Relaxed structures from a DFT study of these cases:
- a 2-atom Pd cluster on hydroxylated α-Al2O3(0001), with 15.3 bridging OH per nm²
- a single Pd adatom on hydroxylated α-Al2O3(0001), with 15.3 bridging OH per nm²
- a 3-atom Pd cluster on hydroxylated α-Al2O3(0001), with 15.3 bridging OH per nm²
- a 4-atom Pd cluster on hydroxylated α-Al2O3(0001), with 15.3 bridging OH per nm²
- a 5-atom Pd cluster on hydroxylated α-Al2O3(0001), with 15.3 bridging OH per nm²
- a 6-atom Pd cluster on hydroxylated α-Al2O3(0001), with 15.3 bridging OH per nm²

They can include metastable forms and reference structures, such as a clean host or a free molecule. Learned potentials proposed many of the starting structures, and made any amorphous part.

A slab (Al49H21O84Pd2, net moment 2 μB), relaxed in r2SCAN+rVV10 with the first 35 atoms held:
156
Lattice="12.5758 0 0 -6.2879 10.891 0 0 0 26" pbc="T T F"
Al 0.001 0 2
Al 8.085 1.556 2
Al 3.594 3.112 2
Al -0.897 4.668 2
Al 7.187 6.224 2
Al 2.696 7.78 2
Al -1.796 9.336 2
O 11.002 0.59 2.137
O 1.299 1.069 2.137
O 3.871 1.453 2.137
O 6.511 2.146 2.137
O 9.383 2.625 2.137
O -0.621 3.009 2.137
O 2.019 3.702 2.137
O 4.892 4.181 2.137
O 7.464 4.565 2.137
O -2.472 5.258 2.137
O 0.401 5.737 2.137
O 2.972 6.121 2.137
O 5.612 6.814 2.137
O -4.091 7.293 2.137
O -1.519 7.677 2.137
O 1.121 8.369 2.137
O 3.994 8.848 2.137
O 6.565 9.233 2.137
O -3.37 9.925 2.137
O -0.498 10.404 2.137
O 2.074 10.788 2.137
Al 5.39 1.038 3.002
Al 0.899 2.594 3.002
Al 8.984 4.149 3.002
Al 4.492 5.705 3.002
Al 0.001 7.261 3.002
Al -4.49 8.817 3.002
Al 3.594 10.373 3.002
Al 2.696 0.52 3.282
Al 10.78 2.074 3.28
Al 6.288 3.63 3.281
Al 1.798 5.186 3.282
Al -2.693 6.743 3.28
Al 5.389 8.299 3.28
Al 0.899 9.855 3.281
O 4.274 0.065 4.283
O 6.788 0.56 4.278
O 9.596 0.934 4.277
O -0.216 1.621 4.279
O 2.298 2.115 4.279
O 5.106 2.489 4.28
O 7.869 3.178 4.281
O 10.382 3.672 4.277
O 0.616 4.044 4.278
O 3.378 4.732 4.283
O 5.891 5.226 4.278
O 8.7 5.602 4.279
O -1.115 6.289 4.283
O 1.399 6.782 4.278
O 4.208 7.156 4.279
O 6.971 7.844 4.277
O -3.091 8.339 4.28
O -0.285 8.711 4.282
O 2.477 9.401 4.278
O 4.991 9.895 4.274
O -4.773 10.266 4.281
Al -0.893 4.664 5.15
Al 7.186 6.223 5.139
Al 2.694 7.779 5.149
Al -0.001 -0.001 5.152
Al 8.084 1.555 5.153
Al 3.594 3.109 5.158
Al -1.795 9.336 5.154
Al 5.388 1.041 5.616
Al 0.898 2.59 5.615
Al 8.982 4.144 5.608
Al 4.488 5.702 5.614
Al 0 7.26 5.613
Al -4.492 8.825 5.607
Al 3.588 10.379 5.607
O 8.36 0.124 6.46
O 11.185 0.476 6.463
O 1.111 0.957 6.462
O 3.87 1.675 6.469
O 6.695 2.037 6.47
O 9.199 2.519 6.464
O -0.624 3.232 6.46
O 2.205 3.588 6.468
O 4.708 4.077 6.472
O 7.465 4.79 6.461
O -2.291 5.144 6.466
O 0.215 5.629 6.465
O 2.973 6.345 6.467
O 5.798 6.704 6.468
O 8.305 7.197 6.467
O -1.522 7.9 6.476
O 1.305 8.257 6.465
O 3.799 8.745 6.455
O 6.552 9.445 6.45
O -3.179 9.803 6.481
O -0.679 10.3 6.467
Al 2.694 0.519 7.4
Al 10.783 2.072 7.392
Al 6.289 3.628 7.4
Al 1.8 5.181 7.392
Al -2.69 6.729 7.367
Al 5.363 8.305 7.365
Al 0.913 9.859 7.39
Al 12.549 0.019 7.725
Al 8.067 1.582 7.727
Al 3.571 3.128 7.735
Al -0.918 4.678 7.723
Al 7.181 6.223 7.696
Al 2.668 7.796 7.721
Al -1.793 9.37 7.728
H 7.498 8.461 8.529
O -4.765 10.417 8.523
O 6.942 0.449 8.606
O 9.608 1.099 8.563
O -0.426 1.54 8.62
O 2.433 1.997 8.599
O 5.115 2.664 8.577
O 7.665 3.105 8.625
O -2.054 3.56 8.599
O 0.621 4.212 8.566
O 3.168 4.654 8.63
O 6.052 5.13 8.615
O 8.715 5.814 8.581
O -1.298 6.221 8.611
O 1.542 6.668 8.605
H -0.511 6.795 8.608
O 4.216 7.338 8.58
O 6.795 7.785 8.583
O -0.253 8.887 8.565
O 2.282 9.323 8.62
O 5.146 9.77 8.603
H 3.038 9.935 8.647
O -2.216 10.878 8.636
H 4.814 0.614 8.677
H 0.333 2.146 8.655
H 8.421 3.714 8.668
H 3.919 5.269 8.67
O -2.848 8.228 8.723
H -2.258 7.733 9.317
H 7.314 0.177 9.448
H 1.909 6.397 9.449
H 9.792 1.313 9.477
H 2.732 1.707 9.463
H 5.279 2.904 9.489
H -1.706 3.298 9.454
H 0.792 4.434 9.48
H 6.436 4.871 9.458
H 8.782 6.153 9.481
H 4.332 7.685 9.469
H -0.084 9.117 9.478
H 5.497 9.527 9.473
H -4.599 10.424 9.483
Pd 6.75 7.68 10.78
Pd -3.668 8.915 10.796

A slab (Al49H21O84Pd2), relaxed in r2SCAN+rVV10 with the first 35 atoms held:
156
Lattice="12.5758 0 0 -6.2879 10.891 0 0 0 26" pbc="T T F"
Al 0.001 0 2
Al 8.085 1.556 2
Al 3.594 3.112 2
Al -0.897 4.668 2
Al 7.187 6.224 2
Al 2.696 7.78 2
Al -1.796 9.336 2
O 11.002 0.59 2.137
O 1.299 1.069 2.137
O 3.871 1.453 2.137
O 6.511 2.146 2.137
O 9.383 2.625 2.137
O -0.621 3.009 2.137
O 2.019 3.702 2.137
O 4.892 4.181 2.137
O 7.464 4.565 2.137
O -2.472 5.258 2.137
O 0.401 5.737 2.137
O 2.972 6.121 2.137
O 5.612 6.814 2.137
O -4.091 7.293 2.137
O -1.519 7.677 2.137
O 1.121 8.369 2.137
O 3.994 8.848 2.137
O 6.565 9.233 2.137
O -3.37 9.925 2.137
O -0.498 10.404 2.137
O 2.074 10.788 2.137
Al 5.39 1.038 3.002
Al 0.899 2.594 3.002
Al 8.984 4.149 3.002
Al 4.492 5.705 3.002
Al 0.001 7.261 3.002
Al -4.49 8.817 3.002
Al 3.594 10.373 3.002
Al 2.695 0.518 3.281
Al 10.78 2.074 3.281
Al 6.291 3.631 3.28
Al 1.796 5.188 3.279
Al -2.695 6.743 3.28
Al 5.391 8.299 3.282
Al 0.9 9.854 3.28
O 4.275 0.066 4.281
O 6.789 0.559 4.278
O 9.599 0.932 4.279
O -0.214 1.621 4.283
O 2.298 2.117 4.28
O 5.108 2.488 4.277
O 7.87 3.176 4.281
O 10.383 3.67 4.278
O 0.617 4.045 4.282
O 3.377 4.731 4.278
O 5.891 5.226 4.277
O 8.7 5.6 4.279
O -1.116 6.289 4.278
O 1.398 6.783 4.276
O 4.207 7.155 4.278
O 6.971 7.845 4.28
O -3.093 8.339 4.278
O -0.285 8.713 4.279
O 2.479 9.4 4.279
O 4.993 9.894 4.28
O -4.775 10.269 4.28
Al 3.598 3.112 5.137
Al -0.9 4.667 5.149
Al 8.089 1.553 5.153
Al 7.189 6.223 5.152
Al 2.695 7.779 5.152
Al -1.797 9.334 5.153
Al -6.287 10.888 5.156
Al 5.394 1.033 5.61
Al 0.896 2.592 5.614
Al 8.981 4.148 5.614
Al 4.494 5.709 5.606
Al -0.006 7.269 5.607
Al -4.494 8.816 5.614
Al 3.593 10.371 5.615
O 8.362 0.121 6.463
O 11.189 0.477 6.47
O 1.116 0.966 6.473
O 3.868 1.672 6.458
O 6.694 2.032 6.467
O 9.201 2.519 6.466
O -0.617 3.234 6.47
O 2.206 3.594 6.48
O 4.706 4.074 6.463
O 7.461 4.787 6.463
O -2.287 5.143 6.467
O 0.207 5.636 6.457
O 2.964 6.332 6.455
O 5.803 6.703 6.461
O 8.302 7.186 6.466
O -1.522 7.9 6.463
O 1.305 8.255 6.466
O 3.806 8.737 6.464
O 6.566 9.456 6.468
O -3.187 9.812 6.47
O -0.683 10.297 6.466
Al 2.693 0.509 7.392
Al 10.783 2.071 7.395
Al 6.299 3.625 7.392
Al 1.774 5.201 7.357
Al -2.691 6.739 7.391
Al 5.392 8.296 7.398
Al 0.902 9.852 7.39
Al 12.553 0.015 7.734
Al 8.066 1.575 7.726
Al 3.592 3.097 7.691
Al -0.921 4.683 7.722
Al 7.172 6.246 7.723
Al 2.675 7.801 7.73
Al -1.816 9.353 7.726
H 3.994 5.304 8.549
O 4.219 7.318 8.533
O 6.934 0.445 8.604
O 9.605 1.102 8.571
O -0.421 1.54 8.634
O 2.462 2.015 8.624
O 5.118 2.663 8.573
O 7.662 3.099 8.621
O -2.038 3.554 8.613
O 0.635 4.232 8.581
O 3.241 4.675 8.6
O 6.029 5.12 8.593
O 8.71 5.763 8.565
O -1.316 6.207 8.624
O 1.559 6.656 8.601
H -0.568 6.828 8.646
O 6.765 7.759 8.634
O -2.943 8.222 8.609
O -0.275 8.875 8.566
O 2.267 9.321 8.625
O 5.133 9.777 8.6
O -4.765 10.442 8.575
O -2.218 10.879 8.626
H 4.83 0.595 8.654
H 0.332 2.152 8.67
H 8.409 3.72 8.655
H 7.516 8.375 8.671
H 3.027 9.927 8.659
H 7.307 0.17 9.444
H 2.878 1.721 9.44
H -1.651 3.275 9.446
H -2.565 7.944 9.446
H 9.769 1.351 9.48
H 5.239 2.944 9.484
H 0.745 4.588 9.47
H 6.332 4.863 9.476
H 8.871 5.993 9.479
H 1.907 6.409 9.471
H 4.392 7.329 9.496
H -0.096 9.111 9.476
H 5.445 9.477 9.457
H -4.605 10.693 9.484
Pd 2.981 4.472 10.662
Pd 5 6.005 11.083

A slab (Al49H21O84Pd2, net moment 2 μB), relaxed in r2SCAN+rVV10 with the first 35 atoms held:
156
Lattice="12.5758 0 0 -6.2879 10.891 0 0 0 26" pbc="T T F"
Al 0.001 0 2
Al 8.085 1.556 2
Al 3.594 3.112 2
Al -0.897 4.668 2
Al 7.187 6.224 2
Al 2.696 7.78 2
Al -1.796 9.336 2
O 11.002 0.59 2.137
O 1.299 1.069 2.137
O 3.871 1.453 2.137
O 6.511 2.146 2.137
O 9.383 2.625 2.137
O -0.621 3.009 2.137
O 2.019 3.702 2.137
O 4.892 4.181 2.137
O 7.464 4.565 2.137
O -2.472 5.258 2.137
O 0.401 5.737 2.137
O 2.972 6.121 2.137
O 5.612 6.814 2.137
O -4.091 7.293 2.137
O -1.519 7.677 2.137
O 1.121 8.369 2.137
O 3.994 8.848 2.137
O 6.565 9.233 2.137
O -3.37 9.925 2.137
O -0.498 10.404 2.137
O 2.074 10.788 2.137
Al 5.39 1.038 3.002
Al 0.899 2.594 3.002
Al 8.984 4.149 3.002
Al 4.492 5.705 3.002
Al 0.001 7.261 3.002
Al -4.49 8.817 3.002
Al 3.594 10.373 3.002
Al 2.696 0.519 3.282
Al 10.78 2.074 3.281
Al 6.289 3.631 3.283
Al 1.799 5.187 3.281
Al -2.695 6.744 3.281
Al 5.39 8.299 3.281
Al 0.899 9.854 3.282
O 4.276 0.065 4.281
O 6.789 0.559 4.279
O 9.597 0.934 4.28
O -0.216 1.621 4.281
O 2.298 2.116 4.278
O 5.106 2.488 4.278
O 7.87 3.177 4.282
O 10.382 3.672 4.279
O 0.615 4.044 4.277
O 3.377 4.732 4.28
O 5.89 5.227 4.276
O 8.701 5.601 4.28
O -1.115 6.289 4.28
O 1.398 6.783 4.279
O 4.207 7.156 4.278
O 6.97 7.845 4.278
O -3.091 8.339 4.278
O -0.285 8.711 4.28
O 2.478 9.401 4.281
O 4.991 9.895 4.277
O -4.775 10.268 4.279
Al -0.895 4.667 5.139
Al 7.185 6.223 5.148
Al 8.085 1.554 5.154
Al 3.597 3.11 5.153
Al 2.697 7.778 5.153
Al -1.796 9.335 5.154
Al -6.287 10.889 5.152
Al 5.388 1.037 5.615
Al 0.901 2.591 5.61
Al 8.979 4.152 5.614
Al 4.488 5.705 5.612
Al 0 7.263 5.61
Al -4.496 8.821 5.61
Al 3.589 10.372 5.612
O 8.363 0.124 6.468
O 11.184 0.478 6.467
O 1.112 0.963 6.466
O 3.869 1.675 6.464
O 6.697 2.034 6.468
O 9.2 2.526 6.471
O -0.626 3.23 6.46
O 2.204 3.589 6.467
O 4.706 4.075 6.466
O 7.46 4.789 6.462
O -2.285 5.146 6.479
O 0.218 5.629 6.462
O 2.971 6.346 6.464
O 5.794 6.701 6.464
O 8.294 7.188 6.458
O -1.521 7.893 6.467
O 1.305 8.257 6.469
O 3.806 8.743 6.465
O 6.563 9.458 6.463
O -3.185 9.81 6.469
O -0.684 10.296 6.47
Al 2.697 0.516 7.391
Al 10.777 2.067 7.383
Al 6.289 3.629 7.392
Al 1.81 5.186 7.393
Al -2.711 6.749 7.373
Al 5.39 8.298 7.389
Al 0.902 9.853 7.393
Al 12.554 0.019 7.723
Al 8.061 1.578 7.728
Al 3.573 3.13 7.726
Al -0.893 4.669 7.691
Al 7.156 6.242 7.718
Al 2.675 7.801 7.726
Al -1.816 9.354 7.73
O 6.937 0.441 8.607
O 9.606 1.124 8.577
O -0.423 1.55 8.616
O 2.442 1.999 8.604
H 0.338 2.154 8.643
O 5.112 2.653 8.567
O 7.654 3.096 8.628
O 0.633 4.211 8.559
O 3.175 4.654 8.624
O 6.038 5.112 8.608
O 8.704 5.776 8.562
O -1.28 6.218 8.613
O 1.539 6.67 8.602
H -0.529 6.844 8.639
O 4.215 7.323 8.565
O 6.76 7.764 8.62
O -2.946 8.215 8.597
H 7.511 8.381 8.647
O -0.275 8.87 8.569
O 2.273 9.321 8.627
O 5.136 9.782 8.603
O -4.77 10.434 8.567
O -2.221 10.873 8.629
H 4.818 0.599 8.657
O -2.015 3.581 8.651
H 8.398 3.716 8.686
H 3.929 5.267 8.654
H 3.027 9.933 8.659
H 7.308 0.171 9.45
H 2.811 1.729 9.448
H -1.584 3.214 9.435
H 6.415 4.843 9.449
H 5.504 9.509 9.446
H 9.753 1.391 9.485
H 5.287 2.894 9.476
H 0.762 4.429 9.483
H 8.811 6.032 9.49
H 1.889 6.396 9.453
H 4.388 7.554 9.476
H -2.643 7.95 9.471
H -0.11 9.106 9.482
H -4.603 10.676 9.477
Pd -1.866 5.388 10.582
Pd 9.945 4.278 12.615

A slab (Al49H21O84Pd2), relaxed in PBEsol with the first 35 atoms held:
156
Lattice="12.5758 0 0 -6.2879 10.891 0 0 0 26" pbc="T T F"
Al 0.001 0 2
Al 8.085 1.556 2
Al 3.594 3.112 2
Al -0.897 4.668 2
Al 7.187 6.224 2
Al 2.696 7.78 2
Al -1.796 9.336 2
O 11.002 0.59 2.137
O 1.299 1.069 2.137
O 3.871 1.453 2.137
O 6.511 2.146 2.137
O 9.383 2.625 2.137
O -0.621 3.009 2.137
O 2.019 3.702 2.137
O 4.892 4.181 2.137
O 7.464 4.565 2.137
O -2.472 5.258 2.137
O 0.401 5.737 2.137
O 2.972 6.121 2.137
O 5.612 6.814 2.137
O -4.091 7.293 2.137
O -1.519 7.677 2.137
O 1.121 8.369 2.137
O 3.994 8.848 2.137
O 6.565 9.233 2.137
O -3.37 9.925 2.137
O -0.498 10.404 2.137
O 2.074 10.788 2.137
Al 5.39 1.038 3.002
Al 0.899 2.594 3.002
Al 8.984 4.149 3.002
Al 4.492 5.705 3.002
Al 0.001 7.261 3.002
Al -4.49 8.817 3.002
Al 3.594 10.373 3.002
Al 2.695 0.52 3.294
Al 10.781 2.074 3.292
Al 6.288 3.629 3.292
Al 1.798 5.186 3.293
Al -2.693 6.743 3.292
Al 5.389 8.299 3.291
Al 0.898 9.855 3.293
O 4.273 0.068 4.291
O 6.787 0.559 4.286
O 9.599 0.934 4.285
O -0.217 1.621 4.29
O 2.296 2.111 4.289
O 5.108 2.489 4.289
O 7.868 3.181 4.291
O 10.381 3.67 4.287
O 0.619 4.043 4.286
O 3.377 4.733 4.291
O 5.889 5.222 4.287
O 8.703 5.603 4.29
O -1.118 6.29 4.294
O 1.395 6.779 4.287
O 4.21 7.154 4.288
O 6.971 7.845 4.285
O -3.092 8.336 4.29
O -0.284 8.71 4.291
O 2.474 9.403 4.285
O 4.988 9.892 4.283
O -4.771 10.266 4.291
Al 8.085 1.555 5.166
Al 3.594 3.108 5.171
Al -0.891 4.662 5.162
Al 7.185 6.224 5.15
Al 2.692 7.778 5.161
Al -1.795 9.337 5.167
Al 6.285 10.888 5.17
Al 5.388 1.042 5.627
Al 0.897 2.583 5.628
Al 8.982 4.143 5.621
Al 4.485 5.701 5.625
Al -0.003 7.26 5.625
Al -4.492 8.827 5.62
Al 3.587 10.379 5.617
O 8.361 0.127 6.475
O 11.186 0.473 6.483
O 1.11 0.948 6.486
O 3.869 1.677 6.484
O 6.696 2.038 6.489
O 9.2 2.518 6.482
O -0.624 3.231 6.478
O 2.204 3.585 6.486
O 4.708 4.076 6.491
O 7.468 4.792 6.481
O -2.293 5.142 6.491
O 0.212 5.627 6.482
O 2.966 6.343 6.48
O 5.803 6.703 6.48
O 8.304 7.201 6.491
O -1.524 7.9 6.498
O 1.302 8.256 6.484
O 3.79 8.742 6.465
O 6.546 9.439 6.465
O -3.173 9.801 6.496
O -0.674 10.3 6.479
Al 2.695 0.514 7.423
Al 10.786 2.067 7.411
Al 6.289 3.628 7.422
Al 1.799 5.178 7.408
Al -2.691 6.728 7.387
Al 5.349 8.303 7.371
Al 0.917 9.862 7.408
Al -0.921 4.675 7.75
Al 7.181 6.223 7.721
Al 12.55 0.008 7.768
Al 8.068 1.585 7.754
Al 3.567 3.126 7.764
Al 2.661 7.796 7.753
Al -1.787 9.38 7.755
O -4.754 10.389 8.543
O 6.941 0.447 8.641
O 9.612 1.086 8.591
O 2.418 1.993 8.628
O 5.118 2.647 8.604
O 10.514 3.555 8.636
O 0.623 4.194 8.592
O 6.042 5.127 8.64
O 8.716 5.828 8.629
O -1.279 6.231 8.646
O 1.529 6.661 8.639
H -0.462 6.792 8.62
O 4.216 7.304 8.58
O 6.785 7.793 8.624
H 7.479 8.508 8.587
O -0.242 8.88 8.589
O 2.289 9.333 8.649
O 5.119 9.761 8.621
O 4.081 0.007 8.652
H 4.832 0.648 8.681
O -0.423 1.544 8.654
H 0.359 2.147 8.677
O 7.67 3.114 8.659
H 8.443 3.726 8.696
O 3.169 4.662 8.66
H 3.929 5.292 8.674
H 3.071 9.938 8.661
O -2.811 8.216 8.782
H -2.151 7.675 9.288
H 7.374 0.133 9.452
H 9.798 1.338 9.505
H 2.746 1.651 9.475
H 5.284 2.919 9.517
H -1.655 3.256 9.466
H 0.798 4.455 9.506
H 6.462 4.859 9.476
H 8.755 6.272 9.502
H 1.951 6.354 9.458
H 4.434 7.6 9.493
H -0.088 9.156 9.504
H 5.454 9.453 9.499
H -4.516 10.215 9.497
Pd 6.369 7.669 10.7
Pd -3.779 8.67 10.709

A slab (Al49H21O84Pd2), relaxed in rev-vdW-DF2 with the first 35 atoms held:
156
Lattice="12.5758 0 0 -6.2879 10.891 0 0 0 26" pbc="T T F"
Al 0.001 0 2
Al 8.085 1.556 2
Al 3.594 3.112 2
Al -0.897 4.668 2
Al 7.187 6.224 2
Al 2.696 7.78 2
Al -1.796 9.336 2
O 11.002 0.59 2.137
O 1.299 1.069 2.137
O 3.871 1.453 2.137
O 6.511 2.146 2.137
O 9.383 2.625 2.137
O -0.621 3.009 2.137
O 2.019 3.702 2.137
O 4.892 4.181 2.137
O 7.464 4.565 2.137
O -2.472 5.258 2.137
O 0.401 5.737 2.137
O 2.972 6.121 2.137
O 5.612 6.814 2.137
O -4.091 7.293 2.137
O -1.519 7.677 2.137
O 1.121 8.369 2.137
O 3.994 8.848 2.137
O 6.565 9.233 2.137
O -3.37 9.925 2.137
O -0.498 10.404 2.137
O 2.074 10.788 2.137
Al 5.39 1.038 3.002
Al 0.899 2.594 3.002
Al 8.984 4.149 3.002
Al 4.492 5.705 3.002
Al 0.001 7.261 3.002
Al -4.49 8.817 3.002
Al 3.594 10.373 3.002
Al 2.696 0.52 3.302
Al 10.78 2.074 3.3
Al 6.288 3.629 3.301
Al 1.798 5.186 3.302
Al -2.693 6.743 3.3
Al 5.389 8.299 3.299
Al 0.899 9.855 3.301
O 4.273 0.066 4.301
O 6.788 0.558 4.297
O 9.598 0.935 4.296
O -0.218 1.622 4.299
O 2.298 2.112 4.298
O 5.108 2.491 4.299
O 7.867 3.179 4.301
O 10.382 3.67 4.297
O 0.618 4.045 4.297
O 3.376 4.733 4.302
O 5.891 5.224 4.298
O 8.702 5.604 4.299
O -1.117 6.289 4.303
O 1.399 6.779 4.297
O 4.211 7.157 4.3
O 6.97 7.844 4.296
O -3.091 8.336 4.299
O -0.283 8.711 4.301
O 2.475 9.402 4.297
O 4.991 9.893 4.294
O -4.772 10.267 4.3
Al 8.084 1.555 5.182
Al 3.595 3.109 5.185
Al -0.893 4.664 5.179
Al 7.187 6.223 5.166
Al 2.693 7.778 5.177
Al -1.794 9.335 5.182
Al 6.286 10.89 5.181
Al 5.388 1.04 5.644
Al 0.898 2.589 5.644
Al 8.983 4.144 5.638
Al 4.488 5.702 5.643
Al -0.001 7.26 5.642
Al -4.492 8.825 5.636
Al 3.588 10.379 5.635
O 8.359 0.123 6.499
O 11.185 0.477 6.503
O 1.113 0.954 6.501
O 3.868 1.675 6.506
O 6.695 2.038 6.509
O 9.201 2.518 6.504
O -0.625 3.23 6.5
O 2.204 3.589 6.508
O 4.71 4.077 6.511
O 7.464 4.789 6.5
O -2.292 5.146 6.508
O 0.217 5.628 6.504
O 2.971 6.343 6.505
O 5.802 6.708 6.508
O 8.306 7.199 6.512
O -1.523 7.898 6.514
O 1.304 8.258 6.506
O 3.797 8.744 6.492
O 6.55 9.44 6.489
O -3.177 9.804 6.514
O -0.676 10.298 6.504
Al 2.696 0.515 7.444
Al 10.785 2.07 7.44
Al 6.289 3.627 7.448
Al 1.801 5.181 7.439
Al -2.688 6.731 7.421
Al 5.358 8.306 7.407
Al 0.912 9.859 7.438
Al 7.182 6.222 7.747
Al 12.552 0.016 7.783
Al 8.067 1.583 7.781
Al 3.568 3.126 7.789
Al -0.918 4.679 7.777
Al 2.668 7.797 7.778
Al -1.797 9.369 7.782
O 9.611 1.085 8.623
O 5.117 2.65 8.635
O 0.625 4.197 8.625
O 8.716 5.796 8.642
O 4.224 7.316 8.623
H 7.52 8.488 8.614
O -0.253 8.873 8.623
O -4.756 10.392 8.572
O 6.931 0.451 8.668
H 4.832 0.629 8.728
O -0.42 1.543 8.685
O 2.42 1.995 8.659
H 0.353 2.152 8.72
O 7.669 3.111 8.688
O 10.513 3.56 8.663
H 8.435 3.727 8.732
O 3.173 4.658 8.693
O 6.037 5.134 8.667
H 3.934 5.282 8.723
O -1.292 6.225 8.679
O 1.533 6.668 8.669
H -0.497 6.808 8.677
O 6.813 7.794 8.665
O 2.287 9.329 8.683
O 5.13 9.769 8.656
H 3.055 9.944 8.709
O -2.21 10.888 8.688
O -2.864 8.225 8.782
H -2.27 7.741 9.399
H 7.316 0.169 9.512
H 9.794 1.314 9.544
H 2.734 1.687 9.523
H -1.698 3.289 9.52
H 0.796 4.435 9.546
H 6.419 4.883 9.525
H 8.779 6.155 9.545
H 1.916 6.388 9.516
H 4.387 7.614 9.539
H -0.091 9.118 9.545
H 5.467 9.503 9.538
H -4.552 10.36 9.542
H 5.282 2.901 9.554
Pd 6.565 7.627 10.786
Pd -3.7 8.935 10.892

A slab (Al49H21O84Pd2, net moment 2 μB), relaxed in PBEsol with the first 35 atoms held:
156
Lattice="12.5758 0 0 -6.2879 10.891 0 0 0 26" pbc="T T F"
Al 0.001 0 2
Al 8.085 1.556 2
Al 3.594 3.112 2
Al -0.897 4.668 2
Al 7.187 6.224 2
Al 2.696 7.78 2
Al -1.796 9.336 2
O 11.002 0.59 2.137
O 1.299 1.069 2.137
O 3.871 1.453 2.137
O 6.511 2.146 2.137
O 9.383 2.625 2.137
O -0.621 3.009 2.137
O 2.019 3.702 2.137
O 4.892 4.181 2.137
O 7.464 4.565 2.137
O -2.472 5.258 2.137
O 0.401 5.737 2.137
O 2.972 6.121 2.137
O 5.612 6.814 2.137
O -4.091 7.293 2.137
O -1.519 7.677 2.137
O 1.121 8.369 2.137
O 3.994 8.848 2.137
O 6.565 9.233 2.137
O -3.37 9.925 2.137
O -0.498 10.404 2.137
O 2.074 10.788 2.137
Al 5.39 1.038 3.002
Al 0.899 2.594 3.002
Al 8.984 4.149 3.002
Al 4.492 5.705 3.002
Al 0.001 7.261 3.002
Al -4.49 8.817 3.002
Al 3.594 10.373 3.002
Al 2.696 0.519 3.293
Al 10.78 2.074 3.292
Al 6.289 3.631 3.293
Al 1.799 5.187 3.292
Al -2.695 6.744 3.291
Al 5.39 8.298 3.292
Al 0.899 9.854 3.293
O 4.275 0.066 4.291
O 6.787 0.555 4.289
O 9.6 0.935 4.29
O -0.217 1.624 4.291
O 2.296 2.113 4.288
O 5.11 2.488 4.288
O 7.869 3.179 4.291
O 10.38 3.669 4.288
O 0.618 4.043 4.287
O 3.375 4.735 4.29
O 5.888 5.225 4.285
O 8.704 5.601 4.29
O -1.116 6.291 4.289
O 1.397 6.78 4.288
O 4.21 7.156 4.288
O 6.968 7.848 4.288
O -3.093 8.336 4.288
O -0.282 8.71 4.291
O 2.477 9.403 4.291
O 4.99 9.894 4.287
O -4.771 10.268 4.289
Al -0.895 4.667 5.149
Al 8.085 1.555 5.167
Al 3.597 3.109 5.166
Al 7.184 6.223 5.163
Al 2.697 7.778 5.166
Al -1.796 9.334 5.169
Al -6.287 10.889 5.165
Al 5.387 1.035 5.627
Al 0.901 2.59 5.623
Al 8.978 4.154 5.626
Al 4.488 5.704 5.624
Al 0.001 7.263 5.623
Al -4.497 8.82 5.623
Al 3.589 10.372 5.624
O 8.364 0.127 6.486
O 11.183 0.478 6.488
O 1.112 0.962 6.484
O 3.868 1.675 6.481
O 6.696 2.034 6.485
O 9.2 2.529 6.492
O -0.628 3.228 6.477
O 2.203 3.59 6.486
O 4.704 4.073 6.482
O 7.456 4.79 6.476
O -2.279 5.146 6.494
O 0.221 5.627 6.48
O 2.971 6.347 6.481
O 5.793 6.702 6.484
O 8.29 7.186 6.475
O -1.522 7.891 6.487
O 1.306 8.259 6.487
O 3.806 8.743 6.483
O 6.561 9.459 6.48
O -3.184 9.808 6.489
O -0.685 10.293 6.49
Al 2.698 0.514 7.413
Al 10.777 2.067 7.404
Al 6.286 3.629 7.411
Al 1.814 5.187 7.417
Al -2.716 6.747 7.392
Al 5.39 8.299 7.41
Al 0.902 9.854 7.415
Al -0.887 4.668 7.713
Al 12.552 0.022 7.752
Al 8.057 1.581 7.755
Al 3.57 3.13 7.753
Al 7.155 6.244 7.753
Al 2.673 7.802 7.753
Al -1.819 9.349 7.763
O 6.932 0.437 8.646
O 9.608 1.121 8.61
O -0.418 1.564 8.647
O 2.436 1.993 8.64
O 5.114 2.635 8.595
O 0.64 4.195 8.589
O 6.027 5.107 8.643
O 8.712 5.748 8.571
O -1.269 6.222 8.645
O 1.531 6.668 8.637
O 4.217 7.308 8.593
O -2.962 8.207 8.625
O -0.269 8.848 8.596
O 5.127 9.781 8.64
O -4.769 10.42 8.597
H 4.835 0.615 8.677
H 0.36 2.173 8.658
O 7.656 3.108 8.658
O -2.007 3.593 8.713
H 8.405 3.749 8.683
O 3.183 4.663 8.656
H 3.952 5.282 8.672
H -0.511 6.867 8.675
O 6.763 7.776 8.652
H 7.532 8.395 8.668
O 2.279 9.332 8.66
H 3.052 9.945 8.679
O -2.216 10.88 8.662
H 7.361 0.127 9.461
H 9.751 1.432 9.515
H 2.859 1.689 9.46
H 5.291 2.914 9.503
H -1.506 3.192 9.453
H 0.732 4.466 9.516
H 6.452 4.806 9.463
H 8.915 5.918 9.523
H 1.931 6.361 9.467
H 4.393 7.574 9.506
H -2.653 7.902 9.497
H -0.105 9.113 9.512
H 5.553 9.47 9.456
H -4.598 10.696 9.508
Pd -1.812 5.421 10.578
Pd -2.328 4.787 12.854
